Relaxed structures from a DFT study of these cases:
- the reaction Ti* + CH3COOH(g) → Ti(CH3COO)* + H* (on O) at a top Ti atom (originally bonded to 5 O) on bare rutile TiO2(110)
- a top Ti atom (originally bonded to 5 O) carrying 1 CH3COO (the surface has 1 H on its O atoms) on bare rutile TiO2(110)

They can include metastable forms and reference structures, such as a clean host or a free molecule. Learned potentials proposed many of the starting structures, and made any amorphous part.

A slab (C2H16O80Ti36), relaxed in r2SCAN+rVV10 with the first 54 atoms held:
134
Lattice="10.9719 0 0 3.3121 10.4601 0 0 0 30" pbc="T T F"
H 0.693 0.504 6
H 3.074 2.247 6
H 5.455 3.991 6
H 7.835 5.734 6
H 10.216 7.477 6
H 12.597 9.221 6
H 6.201 1.511 6.433
O 2.484 1.582 6.391
O 4.865 3.325 6.391
H 8.581 3.255 6.433
H 10.962 4.998 6.433
O 7.245 5.068 6.391
H 2.371 6.741 6.433
O 9.626 6.812 6.391
H 4.751 8.485 6.433
O 12.007 8.555 6.391
H 7.132 10.228 6.433
O 3.415 10.299 6.391
O 6.676 0.872 7.001
O 9.057 2.615 7.001
O 11.438 4.358 7.001
O 2.846 6.102 7.001
O 5.227 7.845 7.001
O 7.608 9.588 7.001
Ti 0 0 8.27
Ti 5.486 0 8.27
O 9.032 0.152 8.27
O 4.321 1.591 8.27
Ti 2.381 1.743 8.27
Ti 7.867 1.743 8.27
O 11.413 1.895 8.27
O 6.701 3.335 8.27
Ti 4.761 3.487 8.27
Ti 10.247 3.487 8.27
O 2.821 3.639 8.27
O 9.082 5.078 8.27
Ti 1.656 5.23 8.27
Ti 7.142 5.23 8.27
O 5.202 5.382 8.27
O 11.463 6.821 8.27
Ti 4.037 6.973 8.27
Ti 9.523 6.973 8.27
O 7.583 7.125 8.27
O 2.871 8.565 8.27
Ti 6.417 8.717 8.27
Ti 11.903 8.717 8.27
O 9.963 8.869 8.27
O 5.252 10.308 8.27
O 6.676 0.872 9.538
O 9.057 2.615 9.538
O 11.438 4.358 9.538
O 2.846 6.102 9.538
O 5.227 7.845 9.538
O 7.608 9.588 9.538
O 0.037 0.006 10.315
O 2.38 1.718 10.314
O 4.772 3.467 10.295
O 7.159 5.219 10.296
O 9.54 6.965 10.295
O 11.935 8.718 10.294
Ti 5.916 4.365 11.438
Ti 10.738 7.888 11.431
O 8.636 0.711 11.541
Ti 3.514 2.586 11.478
O 7.119 2.772 11.546
O 2.426 4.196 11.537
O 9.493 4.517 11.54
O 4.803 5.923 11.527
Ti 8.328 6.125 11.458
O 11.891 6.27 11.538
O 7.191 7.667 11.539
O 9.578 9.418 11.535
Ti 13.154 9.652 11.486
Ti 1.182 0.899 11.626
O 4.748 1.025 11.563
O 11.01 2.451 11.567
Ti 9.041 2.634 11.594
Ti 2.842 6.11 11.601
O 3.291 7.991 11.556
O 5.679 9.735 11.588
Ti 6.679 0.879 11.678
Ti 11.435 4.374 11.683
Ti 5.225 7.86 11.669
Ti 7.609 9.6 11.667
O 4.786 3.493 12.831
O 7.153 5.225 12.836
O 9.542 6.964 12.832
O 11.902 8.708 12.829
O 2.415 1.763 12.851
O 14.276 10.438 12.854
O 6.702 0.861 13.537
O 9.037 2.635 13.508
O 11.432 4.407 13.515
O 2.859 6.077 13.519
O 5.25 7.781 13.522
O 7.67 9.548 13.521
Ti 4.775 3.47 14.614
Ti 7.155 5.222 14.622
Ti 9.553 6.944 14.618
Ti 11.913 8.722 14.611
O 11.429 1.886 14.743
O 5.271 10.312 14.746
Ti 2.387 1.732 14.808
Ti 10.169 3.403 14.845
Ti 3.341 10.434 14.824
O 9.048 0.089 14.931
O 4.337 1.631 14.919
O 2.877 3.621 14.939
Ti 1.764 5.305 14.889
O 2.843 8.563 14.913
Ti 7.84 1.713 15.005
O 6.695 3.365 14.969
O 9.083 5.096 14.953
O 5.261 5.341 14.975
O 11.452 6.83 14.96
Ti 4.103 6.986 15
O 7.638 7.069 14.968
Ti 6.458 8.71 14.965
O 10.003 8.803 14.976
Ti 8.811 10.434 15.002
O 9.115 2.576 16.037
O 6.684 0.853 16.089
O 11.475 4.305 16.108
O 2.867 6.09 16.056
O 5.242 7.885 16.068
O 7.591 9.604 16.068
O 0.328 0.163 16.807
O 2.083 1.56 16.822
H 11.878 3.778 16.805
C 1.243 0.803 17.403
C 1.361 0.63 18.881
H 5.29 10.202 19.049
H 0.384 0.452 19.323
H 1.86 1.483 19.334

A slab (C2H16O80Ti36), relaxed in r2SCAN+rVV10 with the first 54 atoms held:
134
Lattice="10.9719 0 0 3.3121 10.4601 0 0 0 30" pbc="T T F"
H 0.693 0.504 6
H 3.074 2.247 6
H 5.455 3.991 6
H 7.835 5.734 6
H 10.216 7.477 6
H 12.597 9.221 6
H 6.201 1.511 6.433
O 2.484 1.582 6.391
O 4.865 3.325 6.391
H 8.581 3.255 6.433
H 10.962 4.998 6.433
O 7.245 5.068 6.391
H 2.371 6.741 6.433
O 9.626 6.812 6.391
H 4.751 8.485 6.433
O 12.007 8.555 6.391
H 7.132 10.228 6.433
O 3.415 10.299 6.391
O 6.676 0.872 7.001
O 9.057 2.615 7.001
O 11.438 4.358 7.001
O 2.846 6.102 7.001
O 5.227 7.845 7.001
O 7.608 9.588 7.001
Ti 0 0 8.27
Ti 5.486 0 8.27
O 9.032 0.152 8.27
O 4.321 1.591 8.27
Ti 2.381 1.743 8.27
Ti 7.867 1.743 8.27
O 11.413 1.895 8.27
O 6.701 3.335 8.27
Ti 4.761 3.487 8.27
Ti 10.247 3.487 8.27
O 2.821 3.639 8.27
O 9.082 5.078 8.27
Ti 1.656 5.23 8.27
Ti 7.142 5.23 8.27
O 5.202 5.382 8.27
O 11.463 6.821 8.27
Ti 4.037 6.973 8.27
Ti 9.523 6.973 8.27
O 7.583 7.125 8.27
O 2.871 8.565 8.27
Ti 6.417 8.717 8.27
Ti 11.903 8.717 8.27
O 9.963 8.869 8.27
O 5.252 10.308 8.27
O 6.676 0.872 9.538
O 9.057 2.615 9.538
O 11.438 4.358 9.538
O 2.846 6.102 9.538
O 5.227 7.845 9.538
O 7.608 9.588 9.538
O 0.024 0.009 10.298
O 2.415 1.756 10.32
O 4.756 3.471 10.318
O 7.142 5.223 10.297
O 9.532 6.978 10.296
O 11.914 8.718 10.298
Ti 8.376 5.998 11.436
Ti 13.151 9.591 11.432
Ti 1.306 0.866 11.494
Ti 5.915 4.297 11.484
O 9.495 4.512 11.533
O 11.881 6.263 11.537
Ti 10.79 7.763 11.463
O 3.292 8.016 11.549
Ti 7.698 9.47 11.451
O 5.684 9.742 11.531
O 8.634 0.701 11.563
O 4.739 1.013 11.565
O 11.013 2.445 11.567
Ti 3.624 2.559 11.639
O 7.122 2.77 11.563
O 2.423 4.196 11.59
O 4.808 5.95 11.571
O 7.194 7.685 11.57
O 9.556 9.411 11.569
Ti 6.681 0.87 11.735
Ti 9.075 2.568 11.679
Ti 11.489 4.291 11.666
Ti 2.896 6.076 11.675
Ti 5.233 7.856 11.74
O 7.166 5.244 12.828
O 9.542 6.96 12.831
O 11.912 8.715 12.834
O 3.324 10.438 12.835
O 2.401 1.681 12.877
O 4.803 3.49 12.859
H 3.637 0.053 13.426
O 9.055 2.625 13.539
O 11.39 4.398 13.512
O 2.837 6.162 13.522
O 7.5 9.712 13.505
O 6.705 0.859 13.556
O 5.225 7.872 13.567
Ti 7.116 5.267 14.608
Ti 9.518 6.991 14.616
Ti 11.903 8.739 14.618
Ti 3.347 10.435 14.619
O 2.833 3.655 14.731
O 4.306 1.606 14.798
Ti 4.803 3.429 14.833
Ti 2.307 1.868 14.898
O 11.391 1.858 14.921
O 6.715 3.405 14.929
O 5.249 5.386 14.923
O 7.61 7.146 14.917
O 9.966 8.858 14.925
O 9.056 0.12 14.973
Ti 7.922 1.755 15.025
Ti 10.225 3.542 14.996
O 9.044 5.157 14.996
Ti 12.609 5.256 14.959
Ti 4.019 6.946 15.023
O 11.424 6.891 14.98
O 2.828 8.602 14.973
O 5.209 10.344 14.966
Ti 5.529 0.037 15.082
Ti 6.37 8.709 15.112
O 6.67 0.934 16.124
O 9.069 2.643 16.092
O 11.474 4.343 16.052
O 2.843 6.062 16.071
O 5.196 7.841 16.14
O 7.608 9.62 16.103
O 2.641 2.037 16.845
O 4.469 3.332 16.821
C 3.56 2.697 17.43
C 3.558 2.694 18.92
H 3.815 1.687 19.256
H 2.553 2.913 19.28
H 4.277 3.407 19.309

A slab (C2H16O80Ti36), relaxed in r2SCAN+rVV10 with the first 54 atoms held:
134
Lattice="10.9719 0 0 3.3121 10.4601 0 0 0 30" pbc="T T F"
H 0.693 0.504 6
H 3.074 2.247 6
H 5.455 3.991 6
H 7.835 5.734 6
H 10.216 7.477 6
H 12.597 9.221 6
H 6.201 1.511 6.433
O 2.484 1.582 6.391
O 4.865 3.325 6.391
H 8.581 3.255 6.433
H 10.962 4.998 6.433
O 7.245 5.068 6.391
H 2.371 6.741 6.433
O 9.626 6.812 6.391
H 4.751 8.485 6.433
O 12.007 8.555 6.391
H 7.132 10.228 6.433
O 3.415 10.299 6.391
O 6.676 0.872 7.001
O 9.057 2.615 7.001
O 11.438 4.358 7.001
O 2.846 6.102 7.001
O 5.227 7.845 7.001
O 7.608 9.588 7.001
Ti 0 0 8.27
Ti 5.486 0 8.27
O 9.032 0.152 8.27
O 4.321 1.591 8.27
Ti 2.381 1.743 8.27
Ti 7.867 1.743 8.27
O 11.413 1.895 8.27
O 6.701 3.335 8.27
Ti 4.761 3.487 8.27
Ti 10.247 3.487 8.27
O 2.821 3.639 8.27
O 9.082 5.078 8.27
Ti 1.656 5.23 8.27
Ti 7.142 5.23 8.27
O 5.202 5.382 8.27
O 11.463 6.821 8.27
Ti 4.037 6.973 8.27
Ti 9.523 6.973 8.27
O 7.583 7.125 8.27
O 2.871 8.565 8.27
Ti 6.417 8.717 8.27
Ti 11.903 8.717 8.27
O 9.963 8.869 8.27
O 5.252 10.308 8.27
O 6.676 0.872 9.538
O 9.057 2.615 9.538
O 11.438 4.358 9.538
O 2.846 6.102 9.538
O 5.227 7.845 9.538
O 7.608 9.588 9.538
O 0.029 0.005 10.297
O 2.419 1.757 10.318
O 4.757 3.469 10.314
O 7.142 5.22 10.296
O 9.536 6.971 10.3
O 11.917 8.714 10.303
Ti 2.947 5.98 11.449
Ti 8.323 6.067 11.436
Ti 13.177 9.563 11.434
Ti 1.275 0.918 11.489
O 7.13 2.76 11.548
Ti 5.962 4.234 11.486
O 9.493 4.523 11.549
O 11.891 6.272 11.532
Ti 10.765 7.787 11.464
O 3.282 7.996 11.534
O 8.652 0.699 11.553
O 4.752 1.016 11.581
Ti 3.648 2.527 11.642
O 11.016 2.46 11.569
O 2.425 4.208 11.591
O 4.796 5.936 11.567
O 7.174 7.666 11.56
O 9.574 9.407 11.557
O 5.67 9.741 11.564
Ti 6.741 0.797 11.666
Ti 9.092 2.595 11.681
Ti 11.438 4.367 11.732
Ti 5.226 7.861 11.739
Ti 7.629 9.54 11.676
O 4.805 3.497 12.85
O 7.162 5.237 12.829
O 9.542 6.964 12.842
O 3.315 10.437 12.835
O 2.37 1.73 12.854
O 11.941 8.681 12.869
H 13.181 7.076 13.377
O 6.729 0.847 13.518
O 9.058 2.631 13.536
O 11.396 4.41 13.55
O 2.745 6.274 13.499
O 7.615 9.547 13.526
O 5.212 7.861 13.567
Ti 7.134 5.25 14.611
Ti 9.544 6.958 14.629
Ti 3.335 10.445 14.618
O 4.308 1.628 14.748
O 2.82 3.679 14.72
Ti 11.844 8.811 14.666
Ti 2.368 1.77 14.841
Ti 4.734 3.52 14.826
O 11.403 1.855 14.917
O 6.695 3.416 14.938
O 5.231 5.405 14.894
O 5.214 10.342 14.934
Ti 5.476 0.052 14.962
O 9.062 0.14 14.98
Ti 7.845 1.777 15
Ti 10.219 3.473 15.023
O 9.056 5.131 14.975
O 11.442 6.888 14.992
O 7.624 7.108 14.974
O 2.82 8.604 14.99
Ti 6.468 8.736 15.026
O 9.972 8.842 14.969
Ti 12.588 5.224 15.069
Ti 4.076 7.03 15.109
O 6.639 0.918 16.059
O 9.043 2.626 16.092
O 11.447 4.329 16.116
O 2.872 6.063 16.091
O 5.252 7.883 16.141
O 7.603 9.661 16.075
O 2.651 2.002 16.8
O 4.463 3.316 16.807
C 3.562 2.654 17.401
C 3.56 2.618 18.891
H 3.75 1.591 19.209
H 2.57 2.893 19.253
H 4.319 3.281 19.296
